Relaxed structures from a DFT study of one Cl2 molecule in hydrogenated amorphous carbon (a-C:H) with 36% H (modelled as C96H54)

They can include metastable forms, forms that only their symmetry keeps from distorting, and reference structures, such as a clean host or a free molecule. Many lattices were held, and may come from another functional. Learned potentials proposed many of the starting structures, and made any amorphous part.

A cell of the film with one added Cl2 (96 C, 2 Cl and 54 H atoms), relaxed in r2SCAN+rVV10:
152
Lattice="10.2548 -0.0977 -0.2893 -0.0942 10.4037 0.2877 -0.2813 0.2827 10.4784" pbc="T T T"
H 2.735 4.53 0.058
C 7.932 1.649 0.368
C 5.534 1.901 0.363
C 8.119 2.967 0.361
C 4.815 5.06 0.477
H 1.742 6.667 0.498
H 2.542 8.965 0.48
C 6.381 10.081 0.554
H 4.332 9.288 0.675
H 10.11 0.363 0.783
C 3.099 1.16 0.764
H 0.815 4.298 0.775
C 4.536 0.937 1.078
H 4.545 5.922 1.086
H 7.342 7.675 1.307
H 8.118 9.265 1.327
C 5.024 9.903 1.251
C 7.699 5.064 1.372
C 0.483 3.54 1.479
C 4.824 3.955 1.545
C 8.243 0.873 1.636
C 2.489 1.963 1.635
C 5.705 2.716 1.73
C 8.159 3.658 1.677
H 4.935 7.257 1.719
C 7.405 9.997 1.666
C 9.733 0.449 1.811
C 1.128 2.402 1.762
H 9.501 8.734 1.849
H 1.326 8.599 2.064
C 9.632 3.684 2.201
C 3.728 3.866 2.314
C 7.056 7.357 2.314
C 4.735 1.688 2.428
H 2.956 4.633 2.359
C 7.345 5.871 2.379
C 5.533 7.653 2.547
C 7.038 2.906 2.554
H 9.802 4.68 2.614
C 5.338 9.185 2.608
H 3.007 7.558 2.731
C 9.839 9.393 2.654
C 0.372 1.593 2.783
C 3.434 2.46 2.765
H 1.663 10.081 2.863
C 7.665 1.557 2.953
C 1.083 9.154 2.975
C 6.757 9.615 2.96
C 9.967 2.608 3.261
C 7.569 8.403 3.445
H 3.431 9.854 3.445
H 1.052 1.076 3.46
C 6.701 0.472 3.616
C 5.119 0.793 3.605
C 7.139 5.246 3.726
C 4.477 9.782 3.72
H 1.309 4.09 3.789
C 5.176 6.911 3.807
C 2.838 7.726 3.796
C 9.021 8.819 3.839
C 8.745 2.045 3.94
C 6.889 3.693 3.91
H 9.544 7.87 3.998
C 1.735 8.433 4.108
C 3.091 2.204 4.23
H 9.058 6.28 4.228
C 5.857 5.845 4.252
C 8.467 5.399 4.406
H 7.161 7.975 4.356
H 9.121 1.183 4.468
C 0.843 3.38 4.478
C 5.635 3.636 4.747
C 4.081 7.475 4.65
C 8.07 3.11 4.834
C 4.276 1.445 4.862
C 8.98 4.301 4.944
C 2.005 2.524 4.981
C 4.653 8.946 5.006
C 5.173 4.872 5.068
C 9.193 9.502 5.274
C 6.837 10.233 5.25
C 5.312 2.391 5.433
C 1.343 8.609 5.545
C 0.165 4.236 5.583
H 0.655 5.216 5.646
C 6.028 9.201 5.583
C 3.636 0.443 5.794
H 0.939 7.607 5.773
C 3.724 6.637 5.869
C 4.149 5.355 5.957
H 9.615 1.488 6.107
C 0.18 9.444 6.112
C 8.068 10.236 6.13
C 3.877 9.418 6.213
C 6.257 1.956 6.269
C 7.674 2.441 6.252
C 1.953 2.037 6.441
Cl 8.834 7.342 6.41
C 8.627 1.205 6.456
C 2.536 8.722 6.548
C 2.571 0.688 6.555
H 0.277 3.777 6.568
H 0.937 2.036 6.83
H 3.791 4.71 6.762
H 6.048 1.094 6.874
C 2.881 7.275 6.978
C 6.193 8.743 7.003
H 2.501 2.763 7.069
H 1.956 6.698 7.111
H 6.266 7.656 7.118
Cl 7.921 5.751 7.307
C 7.462 9.556 7.437
H 8.754 1.069 7.534
C 8.001 3.234 7.489
C 4.82 9.293 7.511
C 0.515 9.644 7.534
C 2.018 9.776 7.58
H 9.068 3.382 7.662
H 5 10.321 7.835
H 7.005 10.421 7.922
H 4.564 6.675 8.144
H 6.1 3.545 8.348
C 3.656 7.242 8.325
C 7.176 3.668 8.462
C 8.499 9.126 8.508
C -0.256 9.44 8.624
C 4.039 8.671 8.652
H 8.361 8.07 8.783
C 2.759 9.522 8.912
H 6.339 1.44 9.109
H 3.521 4.571 9.149
H 5.554 5.408 9.056
H 3.102 10.493 9.288
H 8.264 9.676 9.435
H 8.809 4.448 9.498
C 2.904 6.626 9.479
H 4.647 8.666 9.562
C 7.75 4.226 9.73
C 3.287 5.249 9.984
H 7.759 6.377 9.97
H 5.612 6.878 9.974
C 1.875 8.878 9.994
C 0.432 9.396 9.961
H 4.796 2.833 10.085
C 5.722 5.792 10.066
C 2.015 7.384 10.137
C 6.394 1.366 10.197
H 2.331 1.088 10.341
H 6.284 9.586 10.283
C 7.198 5.529 10.378
H 0.415 10.412 10.385
H -0.174 8.785 10.645

A cell of the film with one added Cl2 (96 C, 2 Cl and 54 H atoms), relaxed in r2SCAN+rVV10:
152
Lattice="10.7473 0.3536 -0.4012 0.3643 10.5451 0.0131 -0.4098 0.0125 10.3852" pbc="T T T"
Cl 7.292 1.26 -0.148
C 9.96 5.783 -0.072
C 3.353 7.915 0.134
C 6.37 5.55 0.203
C 7.688 5.857 0.202
C 0.451 7.918 0.204
H 3.46 2.304 0.306
H 5.651 2.625 0.314
C 10.024 10.298 0.268
H 1.201 4.917 0.435
C 8.107 8.381 0.383
H 3.702 4.031 0.567
H 2.624 6.007 0.723
C 5.438 6.609 0.849
C 10.325 8.028 0.769
C 6.666 8.769 0.771
H 9.517 1.806 0.89
C 8.263 6.963 1.016
C 9.342 9.116 1.039
C 10.124 0.926 1.12
C 9.767 6.699 1.12
H 0.394 0.837 1.224
H 3.213 8.26 1.166
H 6.656 9.734 1.286
H 4.632 6.104 1.392
C 6.185 7.635 1.747
Cl 7.181 1.782 1.832
H 4.217 1.311 2.235
C 7.501 7.121 2.274
H 1.757 1.607 2.531
C 10.274 6.283 2.476
C 8.94 9.319 2.481
C 10.13 0.721 2.658
H 3.529 3.654 2.706
H 4.859 9.096 2.736
H 0.353 5.222 2.827
H 7.406 6.194 2.852
C 5.51 8.249 2.986
H 9.934 1.709 3.098
H 5.815 2.871 3.19
H 10.54 3.885 3.184
C 8.014 8.245 3.161
C 9.407 10.342 3.224
C 1.867 0.796 3.258
C 4.42 1.221 3.311
H 4.396 5.792 3.336
H 5.178 0.44 3.419
H 7.99 3.85 3.442
C 0.798 0.036 3.54
H 4.893 7.536 3.542
C 3.925 3.651 3.73
C 9.956 6.706 3.732
C 4.988 2.545 3.818
C 6.706 8.679 3.814
H 8.151 2.106 3.873
C 4.617 4.951 3.982
C 3.128 0.845 4.077
H 1.839 3.279 4.096
C 10.034 3.948 4.137
C 8.998 7.74 4.176
C 8.689 3.958 4.266
H 1.271 9.786 4.292
C 8.675 10.688 4.489
C 7.797 1.374 4.562
H 3.619 10.412 4.582
C 2.755 3.301 4.699
C 5.545 5.027 4.937
C 10.657 6.153 4.893
C 6.766 9.2 5.034
H 6.125 5.937 5.102
C 2.942 1.875 5.245
H 2.205 5.261 5.207
C 5.45 2.47 5.269
C 9.12 8.455 5.325
H 0.818 1.455 5.357
C 10.614 4.631 5.356
C 8.143 9.61 5.522
C 6.756 1.652 5.569
H 5.885 9.391 5.644
C 8.318 4.201 5.651
H 6.358 0.679 5.786
C 2.436 4.356 5.779
H 0.337 8.849 5.797
C 5.717 3.882 5.884
C 1.68 1.497 6.027
C 10.487 8.467 5.969
C 4.258 1.848 6.085
C 0.26 6.705 6.219
H 4.452 0.786 6.306
C 9.44 4.557 6.319
H 10.031 10.776 6.375
H 1.795 0.496 6.479
C 7.14 3.802 6.508
C 1.17 3.955 6.542
H 3.593 5.879 6.678
C 7.337 2.279 6.927
C 3.41 4.832 6.909
C 1.461 2.509 7.105
C 4.722 4.072 7.117
H 5.213 6.693 7.059
C 8.137 10.074 7.073
H 7.374 5.774 7.198
C 9.478 10.838 7.32
C 8.816 1.819 7.373
C 4.185 2.627 7.415
C 0.732 6.277 7.457
C 10.693 8.746 7.47
C 7.129 4.797 7.641
H 8.2 9.106 7.584
C 9.79 2.712 7.657
C 9.584 4.246 7.793
C 1.124 4.914 7.761
C 6.965 10.765 7.806
C 6.385 1.578 7.928
C 2.759 2.489 7.957
C 5.315 6.36 8.098
C 5.666 4.866 8.155
C 10.353 9.844 8.195
C 0.496 2.103 8.272
C 2.565 4.851 8.267
H 6.271 10.098 8.298
H 2.737 1.47 8.381
C 0.537 7.201 8.418
H 0.703 1.059 8.54
H 6.186 6.901 8.477
C 5.045 2.081 8.554
C 8.269 4.456 8.608
H 4.591 1.147 8.916
C 0.176 4.392 8.866
C 2.454 3.469 9.04
H 8.062 3.455 9.004
C 4.151 6.683 8.95
H 5.82 8.672 9.043
C 2.991 6.026 9.082
C 0.947 3.147 9.313
C 5.676 4.368 9.618
H 6.629 3.866 9.729
H 7.855 8.369 9.682
C 4.834 3.107 9.816
C 8.388 5.334 9.81
C 0.713 6.832 9.838
H 2.622 8.725 9.837
H 4.682 9.682 9.928
C 5.278 8.763 9.985
H 8.889 10.689 9.96
C 0.11 5.363 10.073
C 4.368 7.557 10.149
C -0.05 9.38 10.113
C 3.369 3.249 10.197
C 2.192 6.652 10.206
H 0.729 2.856 10.347
H 0.895 9.924 10.274

A cell of the film with one added Cl2 (96 C, 2 Cl and 54 H atoms), relaxed in r2SCAN+rVV10:
152
Lattice="10.3163 0.1272 0.0438 0.1271 10.4999 -0.0639 0.0438 -0.0637 10.2282" pbc="T T T"
C 4.473 6.588 -0.008
C 3.753 0.302 0.096
C 6.374 8.509 0.073
C 8.234 10.021 0.144
C 5.038 4.087 0.201
C 9.697 10.359 0.241
H 9.644 0.934 0.445
H 6.401 1.589 0.489
H 3.897 7.387 0.466
C 0.958 8.364 0.764
H 3.838 2.551 0.915
H 8.837 2.924 0.89
C 4.487 5.396 0.929
C 2.244 9.173 0.881
C 4.732 0.358 1.022
C 8.815 6.735 1.049
C 4.824 2.908 1.225
C 7.796 5.563 1.207
C 5.627 1.581 1.256
C 2.989 5.182 1.253
C 10.176 6.286 1.405
C 6.546 6.424 1.408
C 0.967 6.932 1.39
H 0.296 1.703 1.488
C 6.478 8.995 1.55
C 10.207 9.547 1.467
H 7.258 3.003 1.624
C 7.784 9.926 1.598
H 0.278 4.053 1.655
C 8.32 3.081 1.843
C 5.131 9.663 1.79
C 5.348 5.812 2.036
C 2.188 6.346 2.037
C 10.04 5.005 2.171
H 2.892 7.154 2.215
C 8.427 7.64 2.198
C 6.914 7.671 2.237
C 8.905 9.042 2.17
C 2.699 9.524 2.231
H 2.352 3.24 2.273
C 8.487 4.57 2.281
C 3.064 4.068 2.398
H 4.841 6.7 2.395
C 4.1 9.116 2.444
C 10.262 1.479 2.507
C 7.607 0.683 2.612
C 6.276 1.347 2.585
C 4.477 3.513 2.603
C 0.436 10.36 2.601
C 8.731 1.875 2.762
H 4.289 8.215 3.013
H 8.793 7.171 3.112
C 1.819 10.057 3.081
H 0.534 1.925 3.18
C 5.283 4.802 3.19
H 8.968 9.266 3.23
H 6.549 7.571 3.275
C 1.77 5.776 3.432
C 0.364 5.19 3.482
H 10.175 10.234 3.541
H 7.682 0.193 3.586
C 5.631 1.638 3.728
C 4.45 2.496 3.717
C 8.008 4.701 3.77
C 2.844 4.772 3.755
H 4.063 6.497 3.774
H 10.065 6.132 3.923
C 4.197 5.466 4.09
H 8.191 5.732 4.054
H 1.77 6.603 4.139
H 6.423 3.377 4.222
C 6.481 4.452 4.166
C 8.703 2.27 4.287
C 0.147 4.02 4.349
C 2.102 10.245 4.542
C 9.002 3.783 4.595
H 3.38 7.915 4.556
H 3.018 0.067 4.692
H 9.53 1.69 4.724
C 3.566 2.613 4.726
C 2.568 3.736 4.837
C 1.138 3.335 4.923
H 1.363 0.568 4.99
C 6.286 1.286 5.035
H 6.469 0.221 5.059
Cl 5.472 8.852 5.067
C 7.547 2.019 5.254
H 9.234 6.514 5.399
C 2.728 7.967 5.408
C 1.909 9.042 5.449
H 7.806 9.483 5.421
C 4.738 5.526 5.484
H 9.351 8.64 5.469
H 3.612 1.932 5.574
H 0.918 2.475 5.556
C 5.961 4.946 5.582
H 2.792 4.212 5.811
H 5.634 1.542 5.865
C 8.352 6.415 6.02
C 8.431 8.834 6.033
C 8.752 3.85 6.114
C 7.718 2.773 6.335
H 1.214 9.16 6.279
C 7.77 7.532 6.424
H 1.006 5.445 6.497
C 2.973 7.039 6.495
H 9.688 3.618 6.632
C 3.977 6.093 6.601
Cl 4.77 9.928 6.574
C 8.168 5.144 6.747
C 6.638 4.752 6.954
C 6.834 3.295 7.348
C 0.899 6.182 7.288
H 5.837 7.976 7.295
H 8.575 0.064 7.419
C 8.691 9.468 7.39
C 1.901 7.11 7.514
C 6.839 7.714 7.631
H 4.038 4.331 7.743
H 9.655 9.129 7.766
C 4.298 5.392 7.922
H 2.634 9.892 7.977
C 8.904 5.449 8.07
C 10.071 6.385 8.096
C 5.889 5.322 8.215
C 7.529 8.955 8.265
H 6.795 9.768 8.295
H 9.291 4.491 8.442
H 3.82 8.688 8.433
C 1.817 8.025 8.576
C 6.661 3.053 8.651
C 6.629 6.555 8.695
C 2.839 9.094 8.71
H 6.987 2.117 9.097
C 7.972 6.039 9.123
C 3.618 5.793 9.221
C 9.994 7.287 9.153
C 6.284 4.269 9.47
H 1.964 4.406 9.478
C 0.781 7.919 9.507
H 3.693 1.07 9.616
H 10.307 10.079 9.562
H 4.341 3.752 9.684
C 7.831 8.626 9.71
H 5.754 9.115 9.752
H 7.613 0.235 9.879
H 8.41 4.108 9.925
C 2.691 5.075 9.94
C 8.683 7.243 9.853
C 7.653 4.874 10.06
C 5.995 6.991 10.12
C 2.965 9.648 10.074

A cell of the film with one added Cl2 (96 C, 2 Cl and 54 H atoms), relaxed in r2SCAN+rVV10:
152
Lattice="10.3738 -0.4074 0.0227 -0.4017 10.5563 0.1752 0.0237 0.1785 10.1646" pbc="T T T"
C 5.765 2.326 0.234
C 5.986 4.832 0.24
C 5.15 7.228 0.173
H 1.222 9.296 0.279
C 3.727 9.313 0.311
C 4.995 3.695 0.38
C 3.389 1.412 0.529
C 4.94 1.046 0.624
H 9.653 6 0.659
C 0.807 2.276 0.769
H 10.174 2.277 0.833
C 6.184 6.224 0.811
H 7.152 8.945 0.818
H 6.651 2.383 0.871
H 2.819 0.623 1.034
H 2.114 6.352 0.97
C 8.717 6.457 0.985
H 3 9.671 1.039
C 3.185 6.239 1.117
C 4.543 8.326 1.142
C 3.082 2.661 1.239
H 0.809 1.309 1.3
H 1.3 7.898 1.297
C 1.844 3.114 1.409
C 4.109 3.65 1.557
C 6.889 8.964 1.879
C 5.305 0.318 1.97
C 3.334 4.913 1.982
H 1.121 5.115 1.96
C 5.401 9.302 2.048
C 3.725 7.378 2.079
H 7.281 1.098 2.159
C 1.877 4.375 2.242
C 8.586 7.024 2.194
C 6.18 6.455 2.349
C 1.453 8.273 2.294
H -0.287 9.49 2.278
H 7.54 9.708 2.331
H 4.741 3.308 2.384
H 4.39 0.258 2.581
C 7.223 7.605 2.588
Cl 9.727 0.801 2.776
C 6.389 0.982 2.779
H 6.606 5.566 2.84
H 9.489 4.441 2.929
C 2.624 8.035 2.899
C 0.226 8.789 2.946
C 4.733 6.68 3.046
C 9.745 7.132 3.1
H 5.185 9.021 3.082
C 4.006 5.293 3.328
H 8.259 2.91 3.373
H 6.661 0.208 3.502
H 4.862 4.638 3.528
C 6.291 2.169 3.681
H 7.259 7.837 3.66
C 1.834 4.126 3.754
C -0.112 6.572 3.84
H 2.146 3.074 3.893
C 9.808 4.768 3.927
C 7.367 2.912 3.985
H 0.68 10.536 4.126
H 0.031 3.216 4.3
C 2.749 8.342 4.337
C 0.526 9.457 4.268
Cl 8.697 0.082 4.424
H 4.443 3.01 4.449
C 2.968 4.911 4.393
H 0.777 6.804 4.425
C 4.92 7.31 4.394
C 0.476 4.208 4.471
H 8.919 4.702 4.55
C 5.245 2.323 4.734
H 4.742 1.372 4.939
H 5.846 7.076 4.921
H 10.029 8.962 4.937
C 1.718 8.969 4.988
C 3.933 7.945 5.056
C 7.356 3.458 5.394
H 9.062 2.174 5.529
H 7.321 4.555 5.468
C 3.098 4.702 5.729
H 5.532 10.296 5.731
H 5.065 5.486 5.786
H 8.716 6.688 5.775
C 6.059 2.848 5.947
C 0.647 4.254 5.964
H 3.655 10.383 6.067
C 6.667 0.225 6.188
C 8.561 2.855 6.217
C 1.824 9.425 6.355
C 1.916 4.234 6.523
C 4.398 4.963 6.476
C 4.043 8.329 6.516
H 3.799 2.058 6.552
H 7.606 9.107 6.612
H 9.615 0.624 6.681
C 8.493 6.257 6.747
H 5.108 8.552 6.695
C 6.516 1.587 6.772
C 9.734 3.753 6.817
H -0.239 9.542 6.831
C 3.259 9.626 6.761
C 7.389 10.155 6.788
C 5.184 3.673 6.954
C 0.776 9.772 7.144
C 8.735 0.511 7.331
H 2.479 1.182 7.272
C 7.935 1.883 7.308
C 9.107 5.053 7.313
C 4.314 2.505 7.397
H 6.969 7.611 7.548
C 4.077 5.895 7.626
C 7.595 6.733 7.643
C 3.71 7.302 7.581
C 5.472 1.597 7.946
C 2.093 3.657 7.884
H 9.808 1.985 7.965
C 2.657 0.641 8.2
C 10.004 3.024 8.154
C 3.368 10.148 8.169
C 5.719 3.9 8.389
C 5.002 0.295 8.503
C 3.36 3.01 8.48
C 1.022 10.342 8.528
C 1.004 3.25 8.566
C 8.647 4.882 8.572
C 9.308 -0.045 8.655
C 7.74 2.411 8.734
H 8.939 9.416 8.706
C 3.38 7.69 8.84
C 6.232 2.561 8.925
C 4.038 5.48 8.915
C 7.595 5.899 8.898
C 0.399 0.676 9.105
C 8.833 3.494 9.076
C 6.446 4.981 9.127
C 4.356 4.048 9.172
H 0.92 8.252 9.207
C 2.997 9.048 9.225
C 2.746 1.773 9.273
H 8.013 1.608 9.419
C 1.458 9.183 9.423
H 8.609 0.086 9.486
C 1.202 2.081 9.476
H 5.642 7.877 9.467
C 4.977 0.107 9.824
C 3.856 6.643 9.869
H 7.539 7.775 9.902
H 0.353 0.236 10.108
H 9.043 3.466 10.148
C 7.585 6.732 10.229

A cell of the film with one added Cl2 (96 C, 2 Cl and 54 H atoms), relaxed in r2SCAN+rVV10:
152
Lattice="10.5787 -0.1327 0.0461 -0.1333 10.3757 0.0288 0.0463 0.0286 10.0844" pbc="T T T"
C 0.5 3.752 0.125
C 4.003 7.009 0.12
C 3.758 1.212 0.17
C 6.434 3.605 0.233
H 6.317 8.026 0.245
H 5.722 4.408 0.316
H 4.883 6.424 0.304
C 10.371 0.903 0.384
C 8.879 4.457 0.37
H 8.561 5.458 0.35
C 1.526 6.776 0.443
C 8.564 9.284 0.371
C 2.977 3.534 0.513
H 5.905 2.74 0.639
C 1.579 2.939 0.588
C 2.854 6.077 0.601
C 0.099 6.187 0.563
H 5.709 0.594 0.721
C 1.362 1.596 0.686
C 8.181 2.235 0.675
C 9.711 9.907 0.785
C 2.62 0.851 0.89
H 7.395 1.516 0.902
C 10.296 4.607 0.941
H 8.386 8.342 0.886
C 4.054 8.35 0.858
C 2.605 8.821 0.897
C 7.771 3.624 1.04
H 0.614 8.51 0.988
C 9.461 1.753 1.329
H 10.151 6.621 1.399
C 1.476 7.955 1.355
H 3.067 5.841 1.629
Cl 6.854 6.316 1.643
H 4.531 4.476 1.68
H 10.169 9.489 1.674
C 2.457 10.028 1.73
H 10.017 2.568 1.771
H 4.553 8.318 1.832
H 4.425 2.76 1.922
C 3.826 3.671 1.881
H 10.332 4.437 2.025
H 7.645 3.816 2.11
H 9.186 1.125 2.188
H 8.917 8.36 2.663
H 1.183 5.446 2.822
C 1.205 7.701 2.85
H 0.137 7.815 3.015
C 2.239 9.936 3.064
C 1.67 6.35 3.167
C 3.419 3.847 3.339
H 6.473 7.857 3.403
H 2.274 0.489 3.599
H 7.362 6.324 3.652
C 8.598 8.102 3.66
C 2.861 6.321 3.759
C 1.975 8.622 3.823
H 3.516 2.922 3.913
C 7.315 7.395 3.929
H 4.134 8.112 3.865
C 3.361 4.962 4.095
C 3.206 7.737 4.317
H 9.739 3.05 4.48
H 9.407 5.611 4.512
H 5.15 6.128 4.527
H 8.03 3.312 4.802
C 9.204 8.46 4.796
H 5.597 8.95 4.981
C 10.333 9.359 5.086
C 9.042 3.491 5.208
C 1.164 8.951 5.166
H 1.508 5.427 5.318
C 9.254 4.977 5.386
H 0.528 6.91 5.441
C 7.121 7.472 5.427
C 3.586 5.036 5.585
C 4.875 5.973 5.575
C 10.08 0.099 5.757
H 7.038 6.474 5.84
C 5.907 8.305 5.814
C 3.411 7.853 5.91
C 2.06 9.877 5.933
H 4.591 3.108 6.028
H 5.672 5.361 5.989
C 8.385 8.085 5.989
C 0.482 1.232 6.106
C 2.241 5.553 6.104
C 0.967 7.639 6.123
C 1.783 0.847 6.182
C 8.719 0.228 6.311
C 4.801 7.337 6.272
H 0.788 3.33 6.423
C 3.989 3.91 6.448
C 3.2 9.278 6.365
H 5.511 0.638 6.475
H 2.525 1.567 6.525
C 9.209 2.876 6.607
C 9.146 5.47 6.634
C 2.32 6.978 6.613
C 7.859 9.456 6.577
H 7.347 1.78 6.768
C 0.092 2.553 6.762
H 6.745 3.883 6.779
H 1.861 4.929 6.912
C 9.137 7.051 6.949
C 8.396 1.579 6.961
C 6.382 9.184 7.007
H 5.834 2.349 7.183
C 10.506 7.692 7.282
H 10.31 8.767 7.412
C 5.398 10.321 7.357
C 3.936 9.843 7.537
C 8.745 4.193 7.565
C 7.223 4.189 7.714
H 3.541 0.39 7.779
C 3.832 4.029 7.793
H 6.885 5.216 7.85
C 5.152 7.18 7.793
H 5.455 6.143 7.923
H 8.594 7.132 7.879
H 7.224 7.62 8.11
C 0.339 2.309 8.249
C 2.742 6.718 8.161
C 6.293 8.157 8.152
C 5.721 2.281 8.26
H 1.394 2.059 8.386
H 10.374 0.075 8.461
C 8.552 1.339 8.507
C 3.11 5.123 8.543
C 5.931 0.803 8.623
C 4.404 2.932 8.606
C 0.368 7.327 8.552
C 3.975 7.431 8.66
C 3.748 8.938 8.769
C 7.419 0.446 8.919
C 10.074 1.032 8.9
C 6.844 3.204 8.872
C 9.154 3.796 9.028
C 10.535 3.325 9.116
H 9.147 6.306 9.139
C 1.718 7.441 9.11
H 1.675 9.705 9.135
C 8.217 2.564 9.242
C 10.154 6.512 9.4
C 2.348 8.892 9.421
C 6.216 8.787 9.567
C 7.436 9.698 9.656
C 3.784 2.575 9.755
Cl 6.94 6.18 9.757
C 2.984 4.894 9.872
C 4.77 9.304 9.88
C 5.057 0.421 9.977
